Relaxed crystal structures

Na2HgSiTe4 (C2), no spin, relaxed in r2SCAN+rVV10:
{"group": "C2", "cell": {"a": 11.112, "b": 9.788, "c": 7.147, "beta": 138.74}, "sites": [["Na", "2a", 0, 0, 0], ["Na", "2b", 0, 0.774, 0.5], ["Hg", "2b", 0, 0.1517, 0.5], ["Si", "2a", 0, 0.4209, 0], ["Te", "4c", 0.3091, 0.0385, 1.0254], ["Te", "4c", 0.7063, 0.7847, 0.4477]]}

Na2HgSiTe4 (C2), relaxed in r2SCAN+rVV10:
{"group": "C2", "cell": {"a": 11.114, "b": 9.8, "c": 7.147, "beta": 138.79}, "sites": [["Na", "2a", 0, 0, 0], ["Na", "2b", 0, 0.7737, 0.5], ["Hg", "2b", 0, 0.1518, 0.5], ["Si", "2a", 0, 0.4206, 0], ["Te", "4c", 0.3092, 0.0382, 0.0253], ["Te", "4c", 0.7065, 0.7845, 0.448]]}
